Relaxed structures from a DFT study of interstitial Ti inside the layer in free-standing monolayer InSe

They can include metastable forms and reference structures, such as a clean host or a free molecule. Learned potentials proposed many of the starting structures, and made any amorphous part.

A slab (In72Se72Ti, net moment 2 μB), relaxed in HSE06:
145
Lattice="24.2335 0 0 -12.1167 20.9868 0 0 0 21" pbc="T T F"
Se 7.996 16.278 7.69
Se 12.198 16.28 7.692
Se 8.073 2.323 7.818
Se 12.122 2.323 7.817
Se 2.007 5.826 7.824
Se 6.05 5.815 7.801
Se 10.098 5.813 7.79
Se 14.145 5.815 7.8
Se 18.188 5.825 7.824
Se -4.032 9.326 7.824
Se -0.007 9.326 7.823
Se 4.016 9.311 7.79
Se 8.069 9.308 7.771
Se 12.126 9.308 7.771
Se 16.179 9.311 7.791
Se -6.047 12.831 7.814
Se -2.019 12.833 7.822
Se 2.008 12.831 7.813
Se 6.007 12.778 7.761
Se 10.098 12.819 7.798
Se 14.188 12.779 7.761
Se -4.042 16.332 7.831
Se 0.003 16.332 7.831
Se -6.064 19.823 7.84
Se -2.019 19.82 7.832
Se 2.024 19.823 7.839
Se -0.022 2.337 7.878
Se 4.023 2.319 7.86
Se 16.173 2.319 7.859
Se 20.219 2.336 7.879
Se -2.019 5.809 7.886
Se -8.095 16.343 7.877
Se 4.055 16.343 7.876
Se -10.111 19.821 7.896
Se 6.072 19.821 7.893
Se 10.094 19.659 8.401
In 8.079 6.987 9.039
In 12.116 6.987 9.039
In 6.048 10.466 9.034
In 10.098 10.472 9.018
In 14.147 10.466 9.035
In 8.019 13.968 8.997
In 12.176 13.968 8.997
In 8.079 -0.001 9.085
In 12.116 -0.001 9.085
In 2.021 3.515 9.106
In 6.062 3.497 9.076
In 10.098 3.493 9.061
In 14.133 3.497 9.075
In 18.176 3.515 9.105
In -4.046 7.008 9.097
In 0.008 7.008 9.097
In 4.04 6.993 9.057
In 16.155 6.993 9.057
In -6.058 10.498 9.064
In -2.019 10.504 9.078
In 2.02 10.497 9.064
In -4.037 13.997 9.079
In -0.001 13.997 9.079
In 4.039 13.978 9.068
In 16.156 13.978 9.069
In -6.055 17.492 9.101
In -2.019 17.488 9.088
In 2.017 17.492 9.1
In 6.126 17.459 9.116
In 14.068 17.459 9.119
In -8.064 20.978 9.124
In 4.025 20.977 9.122
In 0.144 0.095 9.236
In 20.045 0.096 9.239
In -2.018 3.497 9.174
In 10.097 16.749 9.29
Ti 10.098 19.637 10.971
In 8.084 6.992 11.839
In 12.112 6.992 11.838
In 6.055 10.476 11.832
In 10.098 10.461 11.812
In 14.14 10.476 11.832
In 8.05 13.948 11.804
In 12.146 13.948 11.804
In 4.07 0 11.925
In 8.085 0.002 11.884
In 12.11 0.002 11.884
In 16.124 0.001 11.922
In 6.074 3.507 11.874
In 10.098 3.499 11.861
In 14.121 3.507 11.873
In 2.065 3.593 11.905
In 18.129 3.594 11.905
In -4.056 7.04 11.894
In 0.017 7.039 11.894
In 4.061 7.027 11.854
In 16.134 7.027 11.854
In -6.067 10.513 11.865
In -2.019 10.519 11.876
In 2.028 10.513 11.865
In -4.04 14.002 11.878
In 0.002 14.002 11.877
In 4.054 13.982 11.868
In 16.142 13.982 11.869
In -6.058 17.495 11.896
In -2.019 17.489 11.888
In 2.02 17.495 11.895
In 6.143 17.482 11.924
In 14.054 17.482 11.928
In -2.02 3.544 11.979
In 0.219 0.244 12.069
In 19.986 0.242 12.072
In 10.101 17.198 12.14
Se 10.098 12.8 13.03
Se 8.086 2.339 13.129
Se 12.109 2.338 13.129
Se 4.055 2.356 13.143
Se 16.14 2.355 13.142
Se 6.069 5.843 13.111
Se 10.098 5.832 13.103
Se 14.127 5.843 13.111
Se 4.045 9.341 13.115
Se 8.08 9.318 13.087
Se 12.115 9.318 13.087
Se 16.15 9.341 13.115
Se -4.044 9.369 13.135
Se 0.006 9.369 13.135
Se -6.061 12.837 13.125
Se -2.019 12.843 13.133
Se 2.023 12.838 13.125
Se 6.047 12.774 13.107
Se 14.149 12.773 13.108
Se -8.093 16.324 13.111
Se -4.038 16.325 13.144
Se 0 16.325 13.143
Se 4.056 16.325 13.109
Se -2.019 19.823 13.14
Se -2.02 5.907 13.157
Se 2.055 5.912 13.154
Se 18.14 5.912 13.155
Se -10.033 19.81 13.238
Se -6.029 19.822 13.166
Se 1.99 19.822 13.165
Se 5.995 19.812 13.231
Se 0.071 2.542 13.282
Se 20.122 2.542 13.282
Se 7.985 16.14 13.274
Se 12.213 16.138 13.278
Se 10.104 20.282 13.31

A slab (In72Se72Ti), relaxed in HSE06:
145
Lattice="24.2335 0 0 -12.1167 20.9868 0 0 0 21" pbc="T T F"
Se 20.181 2.491 7.425
Se 5.839 19.709 7.374
Se 8.076 2.339 7.629
Se 12.096 2.338 7.59
Se 16.139 2.334 7.596
Se 2.039 5.856 7.648
Se 10.087 5.852 7.624
Se 14.12 5.858 7.593
Se 18.154 5.898 7.573
Se -4.027 9.328 7.635
Se 12.105 9.363 7.644
Se 16.143 9.369 7.619
Se -2.016 12.812 7.649
Se -0.012 16.297 7.633
Se -6.02 19.796 7.619
Se -2.035 19.806 7.608
Se 1.937 19.794 7.573
Se 4.057 2.343 7.67
Se -1.994 5.794 7.678
Se 6.063 5.847 7.656
Se 0.009 9.312 7.664
Se 4.055 9.343 7.676
Se 8.081 9.355 7.664
Se -6.062 12.833 7.655
Se 2.028 12.811 7.664
Se 6.085 12.855 7.696
Se 10.091 12.868 7.703
Se 14.121 12.872 7.67
Se -8.1 16.34 7.712
Se -4.047 16.31 7.655
Se 4.035 16.296 7.671
Se 8.144 16.383 7.823
Se 12.069 16.407 7.847
Se -10.133 19.855 7.836
Se 0.064 2.2 7.862
Se 10.061 20.001 8.193
In 19.788 0.154 8.604
In 14.115 3.516 8.831
In 18.173 3.551 8.796
In 3.975 20.951 8.797
In 8.094 0.003 8.88
In 12.086 0.007 8.853
In 22.2 3.426 8.881
In 6.078 3.513 8.905
In 10.098 3.514 8.867
In 2.057 3.553 8.921
In 0.01 6.985 8.925
In 4.054 7.011 8.925
In 8.084 7.015 8.902
In 12.111 7.016 8.871
In 16.137 7.028 8.852
In 20.19 6.986 8.872
In -6.055 10.49 8.887
In -2.014 10.483 8.905
In 2.02 10.486 8.925
In 6.069 10.514 8.934
In 10.097 10.519 8.924
In 14.13 10.522 8.893
In -8.074 13.992 8.933
In -4.032 13.979 8.907
In 0.001 13.977 8.905
In 4.035 13.977 8.937
In -6.047 17.488 8.927
In -2.02 17.485 8.886
In 1.996 17.488 8.875
In 6.024 17.543 8.896
In -7.991 20.978 8.893
In 8.083 14.01 8.995
In 12.113 14.009 8.97
In -10.075 17.511 9.032
In 10.081 17.567 9.181
In 0.608 0.271 9.658
In 10.142 20.424 11.077
In 19.651 0.229 11.405
In 14.103 3.518 11.626
In 18.128 3.562 11.601
In 16.138 7.01 11.65
In 3.956 20.968 11.607
In 4.179 0.017 11.686
In 8.129 0.001 11.678
In 12.102 0.01 11.651
In 22.104 3.434 11.687
In 2.082 3.492 11.721
In 6.091 3.513 11.704
In 10.103 3.512 11.666
In 0.009 6.96 11.723
In 4.041 6.993 11.726
In 8.083 7.006 11.701
In 12.113 7.004 11.671
In 20.184 6.981 11.673
In -6.043 10.47 11.687
In -2.009 10.473 11.704
In 2.018 10.48 11.725
In 6.062 10.5 11.734
In 10.096 10.496 11.724
In 14.152 10.476 11.691
In -8.041 13.954 11.732
In -4.015 13.971 11.705
In 0.008 13.976 11.704
In 4.04 13.982 11.732
In -6.016 17.489 11.73
In -1.999 17.484 11.686
In 2.009 17.491 11.675
In 6.057 17.539 11.706
In 12.158 13.911 11.76
In 8.083 13.995 11.793
In -10.043 17.417 11.825
In 10.184 17.447 12.063
Ti 0.339 0.033 12.478
Se 16.129 2.334 12.83
Se 8.109 2.333 12.937
Se 12.117 2.339 12.91
Se 20.056 2.357 12.94
Se -2.042 5.783 12.925
Se 10.106 5.833 12.936
Se 14.131 5.83 12.908
Se 18.14 5.854 12.917
Se -4.03 9.3 12.944
Se 12.127 9.32 12.947
Se 16.166 9.312 12.939
Se 0.011 16.313 12.945
Se 4.034 16.339 12.935
Se -1.989 19.817 12.938
Se 1.974 19.824 12.922
Se 4.093 2.331 12.981
Se -0.005 2.405 13.036
Se 2.034 5.823 12.997
Se 6.075 5.837 12.966
Se -0.001 9.299 12.968
Se 4.042 9.324 12.978
Se 8.082 9.324 12.976
Se -6.018 12.785 12.964
Se -2.002 12.802 12.961
Se 2.017 12.814 12.977
Se 6.048 12.82 13.011
Se 10.106 12.804 13.02
Se 14.19 12.766 12.996
Se -7.986 16.265 13.015
Se -3.996 16.303 12.956
Se -5.947 19.819 12.98
Se 5.944 19.859 12.966
Se 12.235 16.167 13.108
Se 8.012 16.331 13.063
Se -9.755 19.741 13.109
Se 10.92 19.523 13.626

A slab (In72Se72Ti, charge +1, net moment 1 μB), relaxed in HSE06:
145
Lattice="24.2335 0 0 -12.1167 20.9868 0 0 0 21" pbc="T T F"
Se 20.175 2.519 7.385
Se 5.869 19.726 7.377
Se 8.061 2.334 7.635
Se 12.086 2.338 7.58
Se 16.132 2.342 7.574
Se -1.997 5.841 7.631
Se 10.08 5.847 7.617
Se 14.117 5.859 7.579
Se 18.155 5.909 7.555
Se -4.027 9.346 7.623
Se 12.105 9.357 7.634
Se 16.147 9.371 7.607
Se -2.012 12.824 7.643
Se -0.011 16.306 7.628
Se -2.052 19.809 7.611
Se 1.942 19.8 7.562
Se 4.045 2.326 7.668
Se 2.027 5.827 7.656
Se 6.054 5.836 7.658
Se 0.016 9.323 7.656
Se 4.051 9.335 7.67
Se 8.077 9.346 7.656
Se -6.059 12.841 7.654
Se 2.034 12.819 7.656
Se 6.086 12.849 7.686
Se 10.097 12.854 7.693
Se 14.131 12.865 7.668
Se -8.096 16.34 7.72
Se -4.053 16.322 7.663
Se 4.039 16.303 7.65
Se -6.076 19.807 7.666
Se 8.149 16.369 7.803
Se 0.027 2.21 7.876
Se 12.087 16.386 7.855
Se -10.178 19.85 7.933
Se 10.08 19.922 7.95
In 19.878 0.16 8.469
In 12.079 0.01 8.842
In 14.101 3.522 8.817
In 22.175 3.502 8.836
In 18.149 3.569 8.773
In 16.13 7.032 8.837
In 3.968 20.969 8.782
In 8.077 0.003 8.887
In 2.066 3.527 8.932
In 6.069 3.508 8.912
In 10.09 3.512 8.864
In -4.049 7.01 8.855
In 0.013 7 8.913
In 4.046 7.004 8.921
In 8.079 7.009 8.898
In 12.105 7.011 8.863
In -6.056 10.496 8.881
In -2.01 10.496 8.897
In 2.027 10.495 8.92
In 6.068 10.504 8.926
In 10.096 10.501 8.917
In 14.132 10.509 8.886
In -8.068 13.985 8.938
In -4.027 13.986 8.908
In 0.006 13.984 8.9
In 4.041 13.982 8.925
In -6.047 17.488 8.947
In -2.018 17.488 8.888
In 1.999 17.492 8.864
In 6.027 17.528 8.874
In 4.088 0.023 8.958
In 8.088 13.985 8.983
In 12.118 13.972 8.968
In -10.062 17.468 9.061
In 10.086 17.547 9.13
In 0.065 0.036 9.401
In 19.458 0.384 11.224
In 9.93 20.318 11.256
In 12.098 0.014 11.642
In 14.094 3.524 11.614
In 22.075 3.506 11.632
In 18.101 3.605 11.585
In 16.131 7.015 11.636
In 3.922 20.977 11.598
In 4.227 0.043 11.742
In 8.138 0.003 11.686
In 2.135 3.539 11.722
In 6.097 3.518 11.715
In 10.103 3.514 11.664
In 0.008 6.978 11.712
In 4.048 7.006 11.724
In 8.085 7.005 11.698
In 12.109 6.999 11.663
In 20.187 7.001 11.658
In -6.038 10.468 11.681
In -2.001 10.484 11.695
In 2.027 10.491 11.72
In 6.067 10.498 11.728
In 10.097 10.478 11.718
In 14.157 10.456 11.684
In -8.025 13.935 11.739
In -4.003 13.971 11.707
In 0.019 13.981 11.699
In 4.051 13.991 11.722
In -6 17.473 11.748
In -1.987 17.484 11.689
In 2.02 17.49 11.665
In 6.068 17.544 11.677
In 12.175 13.854 11.757
In 8.091 13.973 11.781
In -9.998 17.363 11.846
In 10.253 17.327 12.019
Ti -11.766 20.964 12.512
Se 16.13 2.343 12.818
Se 8.111 2.334 12.945
Se 12.119 2.339 12.905
Se 20.065 2.349 12.877
Se -0.013 2.364 12.875
Se -2.042 5.798 12.926
Se 10.106 5.832 12.935
Se 14.133 5.83 12.9
Se 18.146 5.868 12.909
Se -4.021 9.305 12.938
Se 12.13 9.312 12.945
Se 16.174 9.306 12.936
Se 0.029 16.318 12.943
Se 4.061 16.356 12.925
Se -1.981 19.818 12.943
Se 1.975 19.825 12.919
Se 5.988 19.893 12.895
Se 4.096 2.351 13.027
Se 2.028 5.838 13
Se 6.074 5.842 12.969
Se 0.005 9.308 12.962
Se 4.046 9.331 12.978
Se 8.082 9.321 12.975
Se 14.206 12.742 13.002
Se -6.002 12.777 12.969
Se -1.988 12.806 12.961
Se 2.031 12.826 12.971
Se 6.055 12.824 13.004
Se 10.109 12.791 13.019
Se -3.977 16.3 12.969
Se 8.043 16.341 13.025
Se -5.936 19.811 13.006
Se 12.271 16.117 13.122
Se -7.957 16.238 13.051
Se -9.75 19.715 13.113
Se 10.873 19.47 13.623

A slab (In72Se72Ti, charge -1, net moment 1 μB), relaxed in HSE06:
145
Lattice="24.2335 0 0 -12.1167 20.9868 0 0 0 21" pbc="T T F"
Se 8.055 2.328 6.906
Se 12.112 2.334 6.869
Se 16.174 2.338 6.904
Se 20.223 2.366 6.914
Se 1.996 5.792 6.944
Se 6.044 5.812 6.906
Se 10.091 5.826 6.866
Se 14.141 5.833 6.861
Se 18.19 5.846 6.896
Se -4.023 9.324 6.91
Se 0.003 9.307 6.931
Se 4.028 9.311 6.893
Se 8.077 9.322 6.869
Se 12.122 9.329 6.861
Se 16.172 9.336 6.866
Se -6.053 12.84 6.91
Se -2.015 12.828 6.908
Se 2.023 12.824 6.9
Se 6.055 12.815 6.88
Se 10.112 12.838 6.904
Se 14.158 12.829 6.896
Se -4.055 16.335 6.931
Se 0.001 16.326 6.9
Se 4.057 16.333 6.924
Se 8.072 16.317 6.872
Se 12.161 16.33 6.914
Se -6.103 19.819 6.944
Se -2.039 19.819 6.893
Se 2.009 19.823 6.88
Se 6.051 19.819 6.873
Se 4.006 2.313 6.964
Se -2.002 5.787 6.991
Se -8.105 16.359 6.991
Se -0.025 2.101 7.36
Se -10.31 19.914 7.36
Se 10.147 19.85 7.494
In 12.109 0.003 8.129
In 10.093 3.496 8.127
In 14.138 3.501 8.122
In 8.074 6.992 8.127
In 12.117 6.996 8.111
In 16.158 7.005 8.121
In -6.052 10.497 8.143
In 6.058 10.485 8.129
In 10.101 10.493 8.122
In 14.145 10.49 8.121
In 8.071 14.004 8.138
In 4.047 20.975 8.138
In 6.034 3.484 8.178
In 18.205 3.508 8.157
In -4.033 6.993 8.181
In 0.006 6.983 8.217
In 4.024 6.98 8.158
In -2.012 10.496 8.167
In 2.025 10.493 8.159
In -8.076 13.997 8.181
In -4.033 13.996 8.167
In 0.008 13.996 8.154
In 4.051 13.99 8.15
In 12.141 14.011 8.157
In -6.066 17.5 8.217
In -2.017 17.494 8.159
In 2.025 17.5 8.15
In 6.098 17.512 8.165
In -4.059 20.981 8.158
In 20.044 0.086 8.297
In 2.003 3.478 8.253
In 22.193 3.466 8.297
In 10.097 17.316 8.297
In 14.099 17.486 8.297
In -8.103 20.983 8.253
In 12.022 20.932 9.169
In 12.119 0.007 10.926
In 16.131 -0.002 10.937
In 10.105 3.504 10.925
In 14.127 3.509 10.917
In 8.087 6.999 10.925
In 12.116 6.995 10.909
In 16.141 7.023 10.916
In -6.051 10.498 10.943
In 6.066 10.492 10.926
In 10.102 10.479 10.917
In 14.153 10.467 10.916
In 4.06 13.996 10.948
In 8.065 13.971 10.937
In 2.034 17.504 10.948
In 4.171 0.031 11.031
In 8.117 -0.002 10.956
In 6.073 3.506 10.978
In 2.113 3.596 11.031
In 18.147 3.577 10.957
In -4.047 7.03 10.98
In 0.015 7.015 11.017
In 4.057 7.03 10.956
In -2.007 10.51 10.965
In 2.035 10.511 10.958
In 12.172 13.927 10.957
In -8.052 13.967 10.98
In -4.018 13.993 10.966
In 0.018 14.001 10.953
In -6.034 17.492 11.017
In -1.996 17.493 10.958
In 6.115 17.522 10.975
In 20.018 0.246 11.079
In 22.136 3.544 11.097
In 10.223 17.212 11.078
In 14.138 17.398 11.097
In 9.981 19.753 12.042
Ti 0.362 0.209 12.215
Se 8.109 2.339 12.203
Se 12.117 2.341 12.18
Se 16.131 2.35 12.173
Se 10.105 5.834 12.176
Se 14.129 5.841 12.17
Se 6.08 5.853 12.203
Se 18.132 5.91 12.216
Se 8.086 9.323 12.179
Se 12.123 9.315 12.17
Se 16.162 9.331 12.192
Se -4.035 9.365 12.219
Se 0.016 9.37 12.229
Se 4.059 9.354 12.208
Se 14.184 12.747 12.216
Se -6.023 12.809 12.219
Se -1.995 12.839 12.217
Se 2.035 12.842 12.207
Se 6.052 12.792 12.202
Se 10.101 12.795 12.172
Se -3.994 16.316 12.23
Se 0.022 16.328 12.207
Se 4.057 16.333 12.181
Se -1.986 19.825 12.208
Se 1.987 19.832 12.202
Se 4.094 2.363 12.307
Se -2.035 5.925 12.281
Se 2.073 5.928 12.284
Se 8.031 16.225 12.271
Se -8.003 16.262 12.281
Se -5.946 19.818 12.284
Se 5.95 19.829 12.271
Se 20.068 2.541 12.4
Se 0.067 2.676 12.414
Se 12.235 16.109 12.4
Se -9.766 19.707 12.414
Se 11.304 20.517 14.139

A slab (In72Se72Ti, charge -1, net moment 3 μB), relaxed in HSE06:
145
Lattice="24.2335 0 0 -12.1167 20.9868 0 0 0 21" pbc="T T F"
Se 7.798 16.048 7.451
Se 12.11 2.33 7.842
Se 16.151 2.34 7.808
Se 20.18 2.395 7.841
Se 0.073 2.487 7.844
Se 14.135 5.833 7.846
Se 18.165 5.872 7.825
Se 6 12.732 7.826
Se 1.978 12.81 7.83
Se -0.049 16.321 7.838
Se 3.958 16.299 7.796
Se 2.001 19.816 7.807
Se 6.064 19.808 7.793
Se 10.223 20.054 7.77
Se 4.054 2.335 7.898
Se 8.079 2.327 7.876
Se 6.061 5.826 7.882
Se 10.099 5.821 7.862
Se -2.022 5.87 7.854
Se 2.042 5.881 7.861
Se -0.016 9.342 7.861
Se 4.024 9.313 7.852
Se 8.076 9.305 7.859
Se 12.118 9.317 7.859
Se -4.059 9.358 7.861
Se 16.143 9.352 7.857
Se -2.056 12.839 7.86
Se 10.113 12.798 7.902
Se 14.101 12.846 7.928
Se -6.099 12.856 7.887
Se -4.094 16.334 7.882
Se 12.017 16.304 7.884
Se -6.059 19.823 7.89
Se -2.033 19.818 7.86
Se -8.19 16.366 7.984
Se -10.063 19.812 7.958
In 9.644 17.292 8.835
In 20.193 0.024 8.991
In 8.009 13.93 9.04
In 6.07 17.405 8.962
In 4.03 20.98 9.041
In 0.113 0.193 9.062
In -2.018 3.54 9.098
In 6.077 3.5 9.142
In 10.104 3.493 9.117
In 14.136 3.494 9.085
In 18.14 3.543 9.071
In 2.089 3.586 9.149
In -4.055 7.024 9.103
In 0.004 7.018 9.117
In 4.055 7.013 9.138
In 8.087 6.986 9.126
In 12.119 6.989 9.113
In 16.146 7.017 9.097
In 6.044 10.442 9.121
In -2.034 10.512 9.115
In 2.012 10.496 9.108
In 10.095 10.459 9.125
In 14.121 10.494 9.128
In 18.154 10.518 9.124
In -4.067 14.003 9.132
In -0.023 13.994 9.099
In 4.007 13.971 9.063
In -2.052 17.486 9.115
In 1.981 17.486 9.074
In -4.034 20.984 9.135
In 0 20.982 9.091
In 4.077 0.012 9.175
In 12.085 14.023 9.192
In 16.122 14.008 9.175
In -6.106 17.498 9.158
In 13.958 17.479 9.245
Ti 10.236 19.43 10.417
In 6.21 17.447 11.777
In 4.029 20.981 11.841
In 8.092 -0.002 11.938
In 20.148 0.068 11.876
In -2.007 3.526 11.895
In 6.078 3.502 11.944
In 10.109 3.492 11.918
In 14.14 3.489 11.888
In 18.139 3.542 11.867
In 2.071 3.558 11.946
In -4.043 7.011 11.905
In 0.012 7.018 11.921
In 4.058 7.02 11.939
In 8.089 6.989 11.928
In 12.122 6.983 11.915
In 16.156 6.999 11.898
In -6.058 10.499 11.927
In -2.016 10.509 11.916
In 2.031 10.509 11.912
In 6.07 10.48 11.917
In 10.103 10.459 11.922
In 14.147 10.455 11.925
In -4.033 13.996 11.934
In 0.011 13.998 11.901
In 4.051 13.996 11.862
In 8.088 14.003 11.86
In -2.002 17.485 11.917
In 2.051 17.488 11.871
In 0.011 20.98 11.893
In 4.073 0.005 11.974
In 0.074 0.08 11.987
In -8.066 13.982 11.974
In 12.168 13.963 12.011
In -6.041 17.493 11.955
In 10.398 17.265 12.108
In 14.078 17.429 12.062
Se 6.061 19.786 13.044
Se 16.164 2.314 13.124
Se 20.165 2.384 13.106
Se 2.039 12.846 13.149
Se 6.07 12.831 13.116
Se 10.072 12.799 13.144
Se 0.037 16.33 13.15
Se 4.122 16.35 13.054
Se 2.04 19.817 13.131
Se 10.068 19.975 13.137
Se 4.056 2.35 13.211
Se 8.098 2.332 13.189
Se 12.133 2.321 13.155
Se 0.031 2.415 13.179
Se -2.019 5.849 13.158
Se 6.068 5.836 13.191
Se 10.109 5.818 13.177
Se 14.148 5.813 13.153
Se 18.171 5.843 13.159
Se 2.032 5.878 13.201
Se -4.031 9.333 13.169
Se 0.007 9.349 13.168
Se 4.043 9.349 13.186
Se 8.079 9.315 13.186
Se 12.122 9.303 13.185
Se 16.17 9.306 13.18
Se -6.034 12.816 13.205
Se -2.001 12.836 13.172
Se 14.176 12.751 13.218
Se -8.035 16.319 13.222
Se -4.01 16.325 13.191
Se 8.118 16.277 13.183
Se -10.08 19.835 13.223
Se -6.029 19.824 13.221
Se -1.994 19.818 13.169
Se 12.315 16.116 13.549

A slab (In72Se72Ti, charge -2), relaxed in HSE06:
145
Lattice="24.2335 0 0 -12.1167 20.9868 0 0 0 21" pbc="T T F"
Se 8.055 2.329 6.81
Se 12.112 2.33 6.791
Se 16.175 2.324 6.842
Se 1.998 5.813 6.844
Se 6.041 5.816 6.81
Se 10.086 5.826 6.783
Se 14.133 5.826 6.785
Se 18.179 5.829 6.82
Se -4.035 9.322 6.822
Se -0.006 9.313 6.84
Se 4.027 9.326 6.806
Se 8.071 9.328 6.791
Se 12.11 9.331 6.785
Se 16.159 9.332 6.789
Se -6.064 12.836 6.823
Se -2.022 12.827 6.826
Se 2.02 12.829 6.824
Se 6.058 12.832 6.818
Se 14.136 12.834 6.82
Se 10.098 12.85 6.842
Se -4.057 16.33 6.84
Se 0.001 16.326 6.824
Se 8.079 16.348 6.834
Se -6.087 19.816 6.844
Se -2.03 19.816 6.806
Se 2.023 19.822 6.818
Se 6.077 19.813 6.832
Se 4.001 2.313 6.877
Se 20.22 2.329 6.869
Se -2.018 5.784 6.911
Se 4.064 16.34 6.877
Se -8.12 16.352 6.912
Se 12.124 16.351 6.87
Se -0.028 2.157 7.14
Se -10.265 19.889 7.14
Se 10.207 19.887 7.574
In 10.086 3.492 8.041
In 14.141 3.491 8.048
In 8.065 6.993 8.041
In 12.111 6.995 8.031
In 16.155 6.997 8.042
In 10.092 10.505 8.049
In 14.134 10.497 8.043
In 12.114 -0.002 8.051
In 1.966 3.477 8.136
In 6.024 3.481 8.081
In 18.217 3.488 8.095
In -0.003 6.978 8.121
In 4.021 6.987 8.064
In 20.191 6.986 8.097
In -6.061 10.495 8.06
In -2.023 10.491 8.08
In 2.016 10.492 8.074
In 6.053 10.497 8.051
In -4.046 13.994 8.08
In 0.001 13.995 8.075
In 4.047 13.994 8.086
In 8.071 14.039 8.085
In 12.126 14.036 8.095
In 16.143 13.997 8.097
In -6.078 17.499 8.122
In -2.025 17.491 8.074
In 2.023 17.499 8.086
In 6.108 17.521 8.136
In -8.125 20.956 8.136
In -4.058 20.98 8.064
In 4.075 20.961 8.085
In 22.213 3.437 8.211
In 14.08 17.524 8.213
In 20.064 0.071 8.34
In 10.091 17.346 8.341
In 0.137 0.083 9.142
In 12.108 0.001 10.847
In 10.088 3.498 10.839
In 14.124 3.5 10.843
In 8.071 6.992 10.839
In 12.107 6.993 10.829
In 16.138 7.015 10.837
In 6.052 10.49 10.847
In 10.09 10.487 10.844
In 14.141 10.473 10.838
In 6.042 3.492 10.879
In 18.162 3.548 10.892
In 2.037 3.557 10.922
In 0.002 6.999 10.921
In 4.042 7.022 10.86
In 20.175 7.017 10.893
In -6.061 10.495 10.86
In -2.021 10.5 10.878
In 2.019 10.501 10.873
In -4.037 13.991 10.879
In 0.003 13.996 10.873
In 4.045 13.989 10.884
In 8.055 13.992 10.885
In 12.151 13.959 10.892
In 16.161 13.968 10.894
In -6.057 17.494 10.922
In -2.015 17.49 10.873
In 2.017 17.5 10.884
In -8.021 20.977 10.922
In -4.017 20.981 10.859
In 4.025 20.971 10.884
In 22.155 3.483 11.02
In 14.091 17.45 11.021
In 6.107 17.52 10.954
In 20.06 0.141 11.146
In 10.148 17.307 11.146
In 10.267 19.922 11.881
Se 8.089 2.336 12.108
Se 12.101 2.339 12.097
Se 16.121 2.346 12.105
Se 6.065 5.842 12.108
Se 10.093 5.83 12.089
Se 14.118 5.838 12.089
Se 18.122 5.902 12.136
Se 4.045 9.345 12.12
Se 8.073 9.315 12.097
Se 12.112 9.312 12.089
Se 16.15 9.327 12.107
Se -4.048 9.359 12.133
Se 0.001 9.359 12.139
Se 14.169 12.748 12.136
Se -6.038 12.806 12.134
Se -2.013 12.832 12.129
Se 2.013 12.828 12.13
Se 6.037 12.78 12.132
Se 10.09 12.793 12.106
Se -4.014 16.313 12.139
Se -0.003 16.32 12.13
Se 4.024 16.318 12.123
Se -2.004 19.823 12.12
Se 1.967 19.829 12.132
Se 4.057 2.346 12.176
Se -2.048 5.907 12.171
Se 2.066 5.917 12.172
Se -8.028 16.264 12.172
Se -5.962 19.823 12.172
Ti 0.421 0.246 12.269
Se 20.069 2.535 12.342
Se 12.227 16.117 12.342
Se 7.981 16.199 12.276
Se 5.899 19.804 12.275
Se 0.053 2.734 12.42
Se -9.725 19.67 12.421
Se 11.445 20.601 14.217
